Relaxed structures from a DFT study of these cases:
- bis(cyclopentadienyl)dihydridomolybdenum adsorbed on a full inhibitor layer of (dimethylamino)trimethylsilane (bound by SiMe3(NMe2) → SiC5H14N* + ½ H2; 2.0 per nm²) on bare Mo(110)
- the reaction MoCp2H2 → C10H11Mo* + H* (by C-H scission; MoCp2H2 = bis(cyclopentadienyl)dihydridomolybdenum) at a full inhibitor layer of (dimethylamino)trimethylsilane (bound by SiMe3(NMe2) → SiC5H14N* + ½ H2; 2.0 per nm²) on bare Mo(110)
- the reaction MoCp2H2 → MoH(C5H5)2* + H* (MoCp2H2 = bis(cyclopentadienyl)dihydridomolybdenum) at a full inhibitor layer of (dimethylamino)trimethylsilane (bound by SiMe3(NMe2) → SiC5H14N* + ½ H2; 2.0 per nm²) on bare Mo(110)
- bis(cyclopentadienyl)dihydridomolybdenum adsorbed on a full inhibitor layer of (dimethylamino)trimethylsilane (bound by SiMe3(NMe2) → SiC5H14N* + ½ H2; 2.0 per nm²), less one molecule per cell, on bare Mo(110)
- the reaction MoCp2H2 → MoH(C5H5)2* + H* (MoCp2H2 = bis(cyclopentadienyl)dihydridomolybdenum) at a full inhibitor layer of (dimethylamino)trimethylsilane (bound by SiMe3(NMe2) → SiC5H14N* + ½ H2; 2.0 per nm²), less one molecule per cell, on bare Mo(110)

They can include metastable forms and reference structures, such as a clean host or a free molecule. Learned potentials proposed many of the starting structures, and made any amorphous part.

A slab (C25H54Mo89N3Si3), relaxed in r2SCAN+rVV10 with the first 44 atoms held:
174
Lattice="12.9631 0 0 -6.1003 11.8623 0 0 0 30" pbc="T T F"
Mo 6.482 0 6
Mo 9.15 0.539 6
Mo 11.819 1.078 6
Mo 1.525 1.618 6
Mo 4.194 2.157 6
Mo 6.863 2.696 6
Mo 9.532 3.235 6
Mo -0.762 3.774 6
Mo 1.906 4.314 6
Mo 4.575 4.853 6
Mo 7.244 5.392 6
Mo -3.05 5.931 6
Mo -0.381 6.47 6
Mo 2.288 7.01 6
Mo 4.957 7.549 6
Mo 7.625 8.088 6
Mo -2.669 8.627 6
Mo 0 9.166 6
Mo 2.669 9.706 6
Mo 5.338 10.245 6
Mo -4.957 10.784 6
Mo -2.288 11.323 6
Mo 0 0 8.223
Mo 2.669 0.539 8.223
Mo 5.338 1.078 8.223
Mo 8.007 1.618 8.223
Mo 10.676 2.157 8.223
Mo 0.381 2.696 8.223
Mo 3.05 3.235 8.223
Mo 5.719 3.774 8.223
Mo 8.388 4.314 8.223
Mo -1.906 4.853 8.223
Mo 0.763 5.392 8.223
Mo 3.431 5.931 8.223
Mo 6.1 6.47 8.223
Mo 8.769 7.01 8.223
Mo -1.525 7.549 8.223
Mo 1.144 8.088 8.223
Mo 3.813 8.627 8.223
Mo 6.482 9.166 8.223
Mo -3.813 9.706 8.223
Mo -1.144 10.245 8.223
Mo 1.525 10.784 8.223
Mo 4.194 11.323 8.223
Mo 6.495 0.011 10.448
Mo 6.862 2.716 10.44
Mo 9.536 3.221 10.442
Mo -0.761 3.778 10.445
Mo -2.695 8.619 10.428
Mo -0.029 9.171 10.43
Mo 5.355 10.239 10.435
Mo 9.156 0.542 10.465
Mo 11.815 1.065 10.477
Mo 1.525 1.612 10.465
Mo 4.18 2.112 10.466
Mo 1.931 4.316 10.455
Mo 4.597 4.853 10.457
Mo 7.238 5.406 10.474
Mo -3.047 5.927 10.471
Mo -0.37 6.473 10.468
Mo 2.285 7.003 10.458
Mo 4.93 7.553 10.467
Mo 7.607 8.07 10.459
Mo 2.684 9.72 10.479
Mo -4.944 10.804 10.484
Mo -2.296 11.312 10.451
Mo 5.349 1.064 12.548
Mo -1.153 10.259 12.526
Mo 8.038 1.625 12.615
Mo 10.731 2.2 12.598
Mo 0.37 2.628 12.617
Mo 3.095 3.183 12.577
Mo 5.7 3.721 12.598
Mo 8.379 4.306 12.619
Mo -1.888 4.857 12.619
Mo 0.77 5.4 12.65
Mo 8.78 7.042 12.625
Mo 1.126 8.12 12.633
Mo 3.88 8.68 12.602
Mo 6.445 9.19 12.594
Mo -3.853 9.676 12.565
Mo 1.492 10.748 12.586
Mo 6.79 11.826 12.593
Mo 3.523 6.009 12.71
Mo 6.184 6.435 12.712
Mo -1.606 7.566 12.66
Mo 4.119 11.38 12.721
Mo 2.696 0.518 12.861
H 2.342 4.623 13.407
H -0.452 4.865 14.023
C 1.724 6.656 14.302
C 8.649 0.044 14.392
C 1.996 2.257 14.417
C 7.793 5.915 14.447
H 0.892 8.915 14.382
H 7.946 0.966 14.496
H -1.321 7.998 14.496
H 0.956 2.683 14.602
H 8.281 4.879 14.58
H 1.801 11.089 14.645
H 2.659 3.117 14.705
H 8.684 6.588 14.673
H 6.397 3.735 14.797
C 3.032 6.337 14.912
Mo -0.359 6.554 14.931
C 1.306 7.963 14.905
H -3.298 9.372 14.887
H -1.243 10.529 15.022
H 11.12 1.984 15.224
H 3.256 5.323 15.233
H -4.845 10.205 15.242
N -3.141 11.463 15.165
H 4.73 3.355 15.308
H 4.922 0.404 15.376
C -3.782 10.179 15.473
H 12.757 0.218 15.619
H 9.609 2.802 15.638
C -1.735 11.347 15.572
C 5.703 3.729 15.658
H 6.133 8.362 15.694
Si 2.133 1.044 15.812
C 3.347 7.414 15.826
C 2.35 8.332 15.849
C 10.311 2.03 15.966
H 10.288 4.924 15.971
H 4.958 10.385 16.035
Si 9.408 0.404 16.085
N 5.594 5.041 16.247
Si 6.994 6.066 16.151
H 6.128 2.971 16.343
H -0.227 3.886 16.329
C 0.456 0.548 16.425
C -1.821 5.452 16.359
H 4.24 7.452 16.427
H 2.333 9.255 16.406
C 6.661 7.864 16.511
H -3.646 9.912 16.533
C -0.516 4.902 16.55
H 7.633 8.351 16.631
H 0.805 10.931 16.553
H -1.666 11.103 16.641
H -2.603 7.508 16.713
C -1.782 6.81 16.763
C 4.385 10.912 16.8
H -0.019 1.403 16.915
H 10.759 2.339 16.914
H 4.108 2.005 17.059
C 0.322 5.93 17.054
N 8.066 0.71 17.177
C -0.461 7.114 17.188
H -5.575 11.605 17.16
C 3.089 1.693 17.284
H 3.809 4.726 17.316
H 1.38 5.854 17.26
H 3.793 10.174 17.344
H 8.446 4.43 17.36
H 6.111 8.028 17.442
C 4.858 4.994 17.496
C 8.096 5.449 17.546
H -0.104 8.07 17.537
H 5.084 11.352 17.515
C 1.048 11.489 17.461
H 2.561 2.555 17.702
H 8.963 6.065 17.777
H 6.21 0.026 17.867
H 4.867 5.965 17.994
H 3.135 0.929 18.066
H 8.943 2.346 18.17
H 5.272 4.248 18.196
H 1.443 10.772 18.204
C 8.277 1.509 18.37
H 7.478 5.409 18.45
H 7.321 1.921 18.72
H 8.704 0.926 19.204

A slab (C25H54Mo89N3Si3), relaxed in r2SCAN+rVV10 with the first 44 atoms held:
174
Lattice="12.9631 0 0 -6.1003 11.8623 0 0 0 30" pbc="T T F"
Mo 6.482 0 6
Mo 9.15 0.539 6
Mo 11.819 1.078 6
Mo 1.525 1.618 6
Mo 4.194 2.157 6
Mo 6.863 2.696 6
Mo 9.532 3.235 6
Mo -0.762 3.774 6
Mo 1.906 4.314 6
Mo 4.575 4.853 6
Mo 7.244 5.392 6
Mo -3.05 5.931 6
Mo -0.381 6.47 6
Mo 2.288 7.01 6
Mo 4.957 7.549 6
Mo 7.625 8.088 6
Mo -2.669 8.627 6
Mo 0 9.166 6
Mo 2.669 9.706 6
Mo 5.338 10.245 6
Mo -4.957 10.784 6
Mo -2.288 11.323 6
Mo 0 0 8.223
Mo 2.669 0.539 8.223
Mo 5.338 1.078 8.223
Mo 8.007 1.618 8.223
Mo 10.676 2.157 8.223
Mo 0.381 2.696 8.223
Mo 3.05 3.235 8.223
Mo 5.719 3.774 8.223
Mo 8.388 4.314 8.223
Mo -1.906 4.853 8.223
Mo 0.763 5.392 8.223
Mo 3.431 5.931 8.223
Mo 6.1 6.47 8.223
Mo 8.769 7.01 8.223
Mo -1.525 7.549 8.223
Mo 1.144 8.088 8.223
Mo 3.813 8.627 8.223
Mo 6.482 9.166 8.223
Mo -3.813 9.706 8.223
Mo -1.144 10.245 8.223
Mo 1.525 10.784 8.223
Mo 4.194 11.323 8.223
Mo 11.815 1.089 10.438
Mo 1.905 4.306 10.448
Mo 4.571 4.847 10.448
Mo -0.361 6.461 10.416
Mo -2.673 8.624 10.447
Mo 0.363 11.859 10.441
Mo 9.137 0.527 10.463
Mo 1.531 1.62 10.468
Mo 4.191 2.129 10.455
Mo 6.862 2.697 10.463
Mo 9.529 3.242 10.456
Mo -0.763 3.775 10.459
Mo 7.253 5.406 10.476
Mo -3.041 5.939 10.47
Mo 2.305 7.027 10.476
Mo 4.968 7.547 10.458
Mo 7.635 8.1 10.466
Mo 0.001 9.161 10.467
Mo 2.678 9.708 10.471
Mo 5.312 10.215 10.487
Mo -4.956 10.817 10.455
Mo -2.298 11.312 10.462
Mo 3.454 5.968 12.538
Mo 0.008 0.015 12.576
Mo 5.309 1.045 12.575
Mo 7.977 1.63 12.575
Mo 10.68 2.167 12.584
Mo 0.377 2.662 12.625
Mo 3.052 3.274 12.575
Mo 5.696 3.77 12.6
Mo -1.911 4.83 12.58
Mo 0.768 5.359 12.605
Mo 6.115 6.511 12.578
Mo -1.53 7.558 12.596
Mo 1.101 8.042 12.574
Mo 6.487 9.178 12.592
Mo -3.773 9.688 12.619
Mo -1.072 10.27 12.597
Mo 1.522 10.749 12.642
Mo 4.228 11.392 12.597
Mo 8.395 4.34 12.651
Mo 8.793 7.019 12.689
Mo 2.636 0.525 12.765
Mo 3.82 8.649 12.862
H 7.281 3.182 13.714
C 1.463 3.542 14.394
C -3.066 8.083 14.369
H -1.905 8.113 14.447
C 3.135 10.456 14.369
H 2.591 3.723 14.507
H -3.315 9.186 14.555
H 2.09 10.856 14.606
H 3.778 11.354 14.643
H 1.05 4.479 14.836
H 8.889 4.48 14.865
H 3.216 5.698 14.963
H 5.443 6.308 15.005
N 2.609 0.928 15.23
N 3.862 7.692 15.187
H 4.687 0.586 15.311
H 12.333 0.663 15.289
H 4.241 2.301 15.279
H 1.906 6.863 15.283
H 5.956 7.985 15.32
H 6.843 1.483 15.544
C 2.936 6.605 15.53
H -1.781 4.537 15.554
H 7.698 5.634 15.578
C 5.206 7.235 15.56
H -4.735 11.107 15.566
C 3.962 1.325 15.68
Si 1.364 2.183 15.677
H 9.416 2.134 15.808
C 8.575 5.024 15.799
Si 3.414 9.313 15.809
H -3 10.817 15.756
C -3.805 11.532 15.94
C -0.281 1.378 16.039
H -1.038 2.168 16.09
H 0.997 8.941 16.083
Si -3.261 7.494 16.161
H 7.739 9.003 16.174
N 9.652 5.772 16.345
H 5.687 10.184 16.254
C 7.437 1.326 16.433
H 8.255 4.187 16.497
C -2.132 4.949 16.521
C 8.819 1.641 16.564
H 3.009 6.339 16.596
H 5.256 6.99 16.632
H -0.827 7.714 16.661
H 4.023 1.35 16.777
C 1.826 9.155 16.763
H 5.227 4.203 16.932
C 8.175 8.299 16.885
C 4.807 9.961 16.863
H -0.243 0.881 17.014
H -1.317 5.517 16.967
H -3.877 11.691 17.027
C -1.755 8.086 17.1
H -1.702 9.179 17.074
H 10.589 4.103 17.179
H 7.397 7.589 17.159
H 1.615 10.113 17.244
C 1.877 2.939 17.323
H 2.789 3.536 17.259
H 4.479 10.894 17.327
H 1.854 8.383 17.535
C 7.03 0.674 17.647
H 1.072 3.605 17.651
H 5.101 9.269 17.655
H 6.054 0.258 17.845
C 9.25 1.224 17.848
H -4.523 8.853 17.79
C 5.709 4.066 17.89
H 7.17 5.768 18.003
H 2.013 2.194 18.112
H -1.786 7.777 18.149
H 10.243 1.358 18.247
Mo 7.529 2.767 18.18
C 8.159 0.616 18.532
C 6.698 4.919 18.47
H 4.683 2.268 18.76
C 5.418 3.049 18.862
H 8.934 3.266 18.984
H 8.194 0.15 19.504
C 7.018 4.423 19.759
C 6.238 3.27 20.014
H 7.756 4.842 20.424
H 6.245 2.683 20.918

A slab (C25H54Mo89N3Si3, net moment 1 μB), relaxed in r2SCAN+rVV10 with the first 44 atoms held:
174
Lattice="12.9631 0 0 -6.1003 11.8623 0 0 0 30" pbc="T T F"
Mo 6.482 0 6
Mo 9.15 0.539 6
Mo 11.819 1.078 6
Mo 1.525 1.618 6
Mo 4.194 2.157 6
Mo 6.863 2.696 6
Mo 9.532 3.235 6
Mo -0.762 3.774 6
Mo 1.906 4.314 6
Mo 4.575 4.853 6
Mo 7.244 5.392 6
Mo -3.05 5.931 6
Mo -0.381 6.47 6
Mo 2.288 7.01 6
Mo 4.957 7.549 6
Mo 7.625 8.088 6
Mo -2.669 8.627 6
Mo 0 9.166 6
Mo 2.669 9.706 6
Mo 5.338 10.245 6
Mo -4.957 10.784 6
Mo -2.288 11.323 6
Mo 0 0 8.223
Mo 2.669 0.539 8.223
Mo 5.338 1.078 8.223
Mo 8.007 1.618 8.223
Mo 10.676 2.157 8.223
Mo 0.381 2.696 8.223
Mo 3.05 3.235 8.223
Mo 5.719 3.774 8.223
Mo 8.388 4.314 8.223
Mo -1.906 4.853 8.223
Mo 0.763 5.392 8.223
Mo 3.431 5.931 8.223
Mo 6.1 6.47 8.223
Mo 8.769 7.01 8.223
Mo -1.525 7.549 8.223
Mo 1.144 8.088 8.223
Mo 3.813 8.627 8.223
Mo 6.482 9.166 8.223
Mo -3.813 9.706 8.223
Mo -1.144 10.245 8.223
Mo 1.525 10.784 8.223
Mo 4.194 11.323 8.223
Mo 11.814 1.089 10.437
Mo 1.905 4.307 10.449
Mo 4.57 4.846 10.448
Mo -0.361 6.463 10.417
Mo -2.672 8.625 10.448
Mo 0.364 11.86 10.442
Mo 9.138 0.526 10.464
Mo 1.531 1.62 10.468
Mo 4.191 2.128 10.455
Mo 6.862 2.697 10.465
Mo 9.528 3.242 10.458
Mo -0.764 3.776 10.46
Mo 7.252 5.405 10.475
Mo -3.042 5.938 10.469
Mo 2.304 7.027 10.476
Mo 4.969 7.546 10.457
Mo 7.636 8.1 10.467
Mo 0.002 9.162 10.468
Mo 2.678 9.708 10.471
Mo 5.312 10.214 10.487
Mo -4.955 10.817 10.456
Mo -2.297 11.312 10.462
Mo 3.452 5.968 12.539
Mo 0.006 0.017 12.577
Mo 5.311 1.044 12.577
Mo 7.977 1.627 12.578
Mo 10.679 2.166 12.587
Mo 0.375 2.662 12.623
Mo 3.051 3.275 12.573
Mo 5.694 3.769 12.598
Mo -1.906 4.829 12.573
Mo 0.767 5.359 12.61
Mo 6.115 6.51 12.576
Mo -1.532 7.558 12.596
Mo 1.099 8.041 12.575
Mo 6.488 9.18 12.59
Mo -3.772 9.693 12.622
Mo -1.074 10.267 12.595
Mo 1.524 10.748 12.647
Mo 4.228 11.392 12.598
Mo 8.39 4.331 12.655
Mo 8.791 7.024 12.677
Mo 2.635 0.527 12.764
Mo 3.823 8.646 12.861
H 7.278 3.175 13.72
C 1.462 3.549 14.388
C -3.082 8.068 14.376
C 3.142 10.444 14.37
H 2.591 3.719 14.506
H -1.923 8.097 14.453
H -3.333 9.171 14.561
H 2.096 10.84 14.613
H 3.786 11.341 14.643
H 1.057 4.49 14.832
H 8.937 4.632 14.766
H 3.285 5.679 14.961
H 5.497 6.324 14.972
N 2.597 0.934 15.227
N 3.9 7.683 15.183
H 4.677 0.6 15.304
H 12.328 0.656 15.289
H 4.225 2.312 15.283
H 1.96 6.821 15.307
H 5.993 8.006 15.3
C 2.997 6.579 15.535
C 5.254 7.244 15.537
H -1.76 4.548 15.647
H 7.696 5.644 15.581
H -4.744 11.111 15.56
C 3.949 1.333 15.68
H 6.823 1.445 15.74
Si 1.35 2.189 15.668
C 8.581 5.032 15.759
Si 3.432 9.298 15.805
H -3.009 10.824 15.754
C -3.816 11.537 15.937
C -0.298 1.387 16.028
H -1.057 2.175 16.053
H 1.022 8.893 16.074
H 9.401 1.987 16.175
Si -3.262 7.486 16.176
H 7.75 9.026 16.247
H 5.699 10.185 16.243
H 8.292 4.143 16.34
N 9.632 5.768 16.39
C -2.159 4.94 16.601
H 3.092 6.31 16.598
H 5.319 6.986 16.605
H -0.824 7.688 16.648
C 7.36 1.227 16.653
H 4.012 1.35 16.776
C 1.846 9.121 16.756
C 8.743 1.487 16.873
H 5.461 4.228 16.888
C 8.185 8.29 16.926
C 4.821 9.961 16.855
H -0.27 0.91 17.014
H -1.676 9.171 17.044
H -3.892 11.696 17.024
H -1.367 5.499 17.097
C -1.742 8.08 17.09
H 2.773 3.548 17.242
H 10.538 4.082 17.234
H 7.404 7.574 17.177
H 1.619 10.076 17.233
C 1.859 2.953 17.311
H 4.49 10.896 17.312
H 1.882 8.352 17.531
H 1.057 3.625 17.633
H 5.122 9.277 17.651
C 6.858 0.55 17.82
H 5.862 0.153 17.944
C 5.814 4.109 17.903
H -4.503 8.806 17.85
H 1.991 2.213 18.106
H 7.49 5.6 18.071
H -1.766 7.79 18.144
C 9.087 1.003 18.157
Mo 7.398 2.61 18.446
C 6.85 4.866 18.535
H 10.06 1.082 18.616
C 7.94 0.41 18.751
H 4.466 2.524 18.759
C 5.29 3.206 18.894
H 8.752 2.975 19.39
H 1.802 11.787 19.713
C 6.961 4.431 19.879
C 6.006 3.414 20.114
H 7.676 4.798 20.597
H 5.851 2.892 21.044

A slab (C20H40Mo89N2Si2), relaxed in r2SCAN+rVV10 with the first 44 atoms held:
153
Lattice="12.9631 0 0 -6.1003 11.8623 0 0 0 25" pbc="T T F"
Mo 6.482 0 6
Mo 9.15 0.539 6
Mo 11.819 1.078 6
Mo 1.525 1.618 6
Mo 4.194 2.157 6
Mo 6.863 2.696 6
Mo 9.532 3.235 6
Mo -0.762 3.774 6
Mo 1.906 4.314 6
Mo 4.575 4.853 6
Mo 7.244 5.392 6
Mo -3.05 5.931 6
Mo -0.381 6.47 6
Mo 2.288 7.01 6
Mo 4.957 7.549 6
Mo 7.625 8.088 6
Mo -2.669 8.627 6
Mo 0 9.166 6
Mo 2.669 9.706 6
Mo 5.338 10.245 6
Mo -4.957 10.784 6
Mo -2.288 11.323 6
Mo 0 0 8.223
Mo 2.669 0.539 8.223
Mo 5.338 1.078 8.223
Mo 8.007 1.618 8.223
Mo 10.676 2.157 8.223
Mo 0.381 2.696 8.223
Mo 3.05 3.235 8.223
Mo 5.719 3.774 8.223
Mo 8.388 4.314 8.223
Mo -1.906 4.853 8.223
Mo 0.763 5.392 8.223
Mo 3.431 5.931 8.223
Mo 6.1 6.47 8.223
Mo 8.769 7.01 8.223
Mo -1.525 7.549 8.223
Mo 1.144 8.088 8.223
Mo 3.813 8.627 8.223
Mo 6.482 9.166 8.223
Mo -3.813 9.706 8.223
Mo -1.144 10.245 8.223
Mo 1.525 10.784 8.223
Mo 4.194 11.323 8.223
Mo 6.472 0.017 10.433
Mo 11.813 1.074 10.448
Mo -0.749 3.754 10.436
Mo 4.972 7.55 10.44
Mo 7.615 8.108 10.442
Mo 9.143 0.537 10.46
Mo 1.532 1.618 10.47
Mo 4.19 2.136 10.455
Mo 6.877 2.72 10.47
Mo 9.538 3.237 10.458
Mo 1.896 4.313 10.452
Mo 4.57 4.849 10.453
Mo 7.247 5.403 10.479
Mo 9.895 5.92 10.468
Mo -0.386 6.468 10.458
Mo 2.299 7.024 10.474
Mo -2.673 8.618 10.468
Mo -0.004 9.179 10.455
Mo 2.66 9.699 10.482
Mo 5.321 10.227 10.477
Mo -4.941 10.799 10.463
Mo -2.285 11.315 10.459
Mo -0.016 0.029 12.571
Mo 5.323 1.083 12.564
Mo 8.005 1.647 12.559
Mo 10.662 2.166 12.593
Mo 0.365 2.668 12.632
Mo 3.031 3.291 12.582
Mo 5.692 3.787 12.588
Mo -1.944 4.824 12.567
Mo 0.792 5.369 12.602
Mo 3.464 5.966 12.567
Mo 6.134 6.468 12.561
Mo 8.818 6.969 12.619
Mo -1.502 7.569 12.63
Mo 6.559 9.186 12.567
Mo -3.781 9.714 12.593
Mo -1.134 10.228 12.583
Mo 4.182 11.354 12.625
Mo 2.631 0.55 12.741
Mo 1.097 8.048 12.68
Mo 1.519 10.78 12.651
Mo 8.315 4.272 12.794
Mo 3.857 8.585 12.774
H 2.544 7.734 13.969
H 2.816 11.15 14.134
H 5.156 8.467 14.241
C -2.581 6.35 14.304
C 1.486 3.503 14.416
H 2.609 3.73 14.52
H -1.93 5.404 14.472
H -1.9 7.132 14.747
Mo 2.309 9.487 14.813
H 1.066 4.431 14.87
H 4.625 0.371 15.173
N 2.559 0.803 15.162
N 8.317 4.417 15.198
C 4.477 8.768 15.171
H -0.78 9.975 15.187
H 12.187 0.942 15.276
H 4.243 2.092 15.32
H 8.462 2.315 15.367
H 10.013 3.153 15.413
H 6.416 3.522 15.402
H 6.384 5.295 15.384
H -4.931 11.072 15.443
H 7.232 7.528 15.475
H -3.228 10.597 15.453
C 3.936 1.092 15.631
H 5.341 10.802 15.587
Si 1.411 2.127 15.685
C 8.975 3.205 15.746
C 6.937 4.426 15.741
Si 9.187 5.949 15.677
H 6.969 0.151 15.796
H 4.047 6.634 15.772
C 0.137 9.914 15.76
C -3.936 11.371 15.772
C 5.128 9.813 15.965
C -0.273 1.444 16.105
C 4.439 7.602 16.061
C 0.992 10.988 16.11
C 8.043 7.32 16.174
H 0.249 7.736 16.219
H 8.646 8.233 16.238
C 0.668 8.726 16.325
H -0.9 2.297 16.386
H 4.015 1.002 16.722
H 8.936 3.194 16.843
H 6.946 4.432 16.841
C 2.051 10.475 16.905
H -3.914 11.43 16.871
H -0.225 0.769 16.964
H -1.946 4.846 17.008
C 1.84 9.071 17.047
H 3.005 3.349 17.203
C -2.742 5.569 17.202
H 7.609 7.136 17.16
C 5.365 9.332 17.228
C 2.054 2.824 17.309
C 4.947 7.96 17.281
H 2.866 11.037 17.331
H -2.272 6.501 17.529
H 2.479 8.393 17.585
H 1.321 3.547 17.681
H 9.622 5.199 18.038
H 2.171 2.058 18.081
H 5.781 9.892 18.055
H 5.007 7.323 18.156

A slab (C20H40Mo89N2Si2), relaxed in r2SCAN+rVV10 with the first 44 atoms held:
153
Lattice="12.9631 0 0 -6.1003 11.8623 0 0 0 25" pbc="T T F"
Mo 6.482 0 6
Mo 9.15 0.539 6
Mo 11.819 1.078 6
Mo 1.525 1.618 6
Mo 4.194 2.157 6
Mo 6.863 2.696 6
Mo 9.532 3.235 6
Mo -0.762 3.774 6
Mo 1.906 4.314 6
Mo 4.575 4.853 6
Mo 7.244 5.392 6
Mo -3.05 5.931 6
Mo -0.381 6.47 6
Mo 2.288 7.01 6
Mo 4.957 7.549 6
Mo 7.625 8.088 6
Mo -2.669 8.627 6
Mo 0 9.166 6
Mo 2.669 9.706 6
Mo 5.338 10.245 6
Mo -4.957 10.784 6
Mo -2.288 11.323 6
Mo 0 0 8.223
Mo 2.669 0.539 8.223
Mo 5.338 1.078 8.223
Mo 8.007 1.618 8.223
Mo 10.676 2.157 8.223
Mo 0.381 2.696 8.223
Mo 3.05 3.235 8.223
Mo 5.719 3.774 8.223
Mo 8.388 4.314 8.223
Mo -1.906 4.853 8.223
Mo 0.763 5.392 8.223
Mo 3.431 5.931 8.223
Mo 6.1 6.47 8.223
Mo 8.769 7.01 8.223
Mo -1.525 7.549 8.223
Mo 1.144 8.088 8.223
Mo 3.813 8.627 8.223
Mo 6.482 9.166 8.223
Mo -3.813 9.706 8.223
Mo -1.144 10.245 8.223
Mo 1.525 10.784 8.223
Mo 4.194 11.323 8.223
Mo 6.473 0.018 10.434
Mo 11.813 1.073 10.449
Mo -0.749 3.754 10.436
Mo 4.972 7.551 10.44
Mo 7.615 8.109 10.441
Mo 9.143 0.537 10.46
Mo 1.531 1.618 10.47
Mo 4.189 2.136 10.454
Mo 6.877 2.72 10.471
Mo 9.539 3.236 10.459
Mo 1.896 4.313 10.452
Mo 4.57 4.848 10.453
Mo 7.247 5.403 10.479
Mo 9.895 5.92 10.468
Mo -0.386 6.468 10.458
Mo 2.3 7.025 10.473
Mo -2.672 8.617 10.467
Mo -0.004 9.178 10.454
Mo 2.661 9.699 10.482
Mo 5.32 10.227 10.476
Mo -4.942 10.799 10.463
Mo -2.285 11.315 10.459
Mo 12.947 0.027 12.571
Mo 5.323 1.084 12.565
Mo 8.005 1.647 12.56
Mo 10.662 2.166 12.593
Mo 0.367 2.667 12.634
Mo 3.03 3.29 12.584
Mo 5.691 3.786 12.588
Mo -1.944 4.824 12.567
Mo 0.792 5.37 12.6
Mo 3.464 5.965 12.566
Mo 6.134 6.469 12.561
Mo 8.818 6.97 12.619
Mo -1.502 7.568 12.629
Mo 6.56 9.185 12.567
Mo -3.781 9.713 12.593
Mo -1.133 10.227 12.582
Mo 4.181 11.353 12.628
Mo 2.634 0.548 12.739
Mo 1.098 8.048 12.68
Mo 1.518 10.779 12.651
Mo 8.315 4.272 12.794
Mo 3.858 8.586 12.773
H 2.542 7.734 13.967
H 2.816 11.143 14.135
H 5.153 8.475 14.247
C -2.582 6.352 14.303
C 1.49 3.494 14.421
H 2.611 3.73 14.522
H -1.939 5.402 14.475
H -1.898 7.131 14.747
Mo 2.301 9.481 14.814
H 1.065 4.419 14.875
H 4.636 0.36 15.157
N 2.57 0.793 15.158
N 8.317 4.423 15.199
C 4.469 8.762 15.175
H -0.788 9.95 15.19
H 12.206 0.927 15.284
H 4.255 2.082 15.31
H 8.48 2.323 15.376
H 10.024 3.176 15.419
H 6.423 3.516 15.406
H 6.378 5.288 15.385
H -3.216 10.588 15.447
H -4.919 11.063 15.441
H 7.211 7.532 15.454
C 3.949 1.081 15.62
H 5.324 10.795 15.61
Si 1.425 2.117 15.689
C 6.937 4.424 15.742
Si 9.177 5.963 15.671
H 6.949 0.139 15.795
C 8.986 3.22 15.752
H 4.048 6.62 15.758
C 0.129 9.897 15.764
C -3.923 11.361 15.769
C 5.111 9.803 15.98
C -0.258 1.435 16.111
C 4.432 7.588 16.056
C 0.978 10.976 16.111
C 8.027 7.337 16.15
H 0.256 7.719 16.226
H 8.626 8.252 16.198
C 0.668 8.712 16.33
H -0.888 2.288 16.385
H 4.034 0.989 16.711
H 8.947 3.213 16.849
H 6.948 4.432 16.842
C 2.04 10.471 16.906
H -3.899 11.418 16.867
H -0.21 0.764 16.974
H -1.964 4.882 17.03
C 1.839 9.066 17.05
H 7.598 7.165 17.141
H 3.031 3.332 17.201
C -2.767 5.601 17.209
C 5.345 9.314 17.24
C 2.081 2.805 17.313
C 4.934 7.94 17.281
H 2.852 11.039 17.331
H -2.305 6.538 17.535
H 2.483 8.393 17.587
H 1.352 3.524 17.698
H 9.59 5.234 18.041
H 2.208 2.033 18.077
H 5.754 9.87 18.075
H 4.991 7.297 18.152
